Relaxed structures from a DFT study of gaseous ReO2(NH2); name: amidodioxorhenium

They can include metastable forms and fragments. An ion may have rearranged or come apart. Learned potentials proposed many of the starting structures.

The neutral form of ReO2(NH2) (2 H, 1 N, 2 O and 1 Re atoms, singlet), relaxed in ωB97X-D3(BJ):
6
pbc="F F F"
Re -0.679 0.175 0.481
O -1.927 1.138 -0.111
O -0.803 -0.432 2.046
N 0.833 -0.215 -0.59
H 0.965 0.12 -1.535
H 1.612 -0.786 -0.29

The cation of ReO2(NH2) (2 H, 1 N, 2 O and 1 Re atoms, charge +1, doublet), relaxed in ωB97X-D3(BJ):
6
pbc="F F F"
Re -0.544 0.35 0.611
O -2.033 0.752 -0.01
O -0.56 -0.514 2.032
N 0.804 -0.054 -0.614
H 0.726 0.111 -1.619
H 1.608 -0.645 -0.4

The anion of ReO2(NH2) (2 H, 1 N, 2 O and 1 Re atoms, charge -1, doublet), relaxed in ωB97X-D3(BJ):
6
pbc="F F F"
Re -0.667 0.15 0.593
O -1.573 1.609 0.438
O -0.947 -1.039 1.809
N 0.785 -0.176 -0.7
H 0.662 -0.662 -1.575
H 1.74 0.117 -0.564
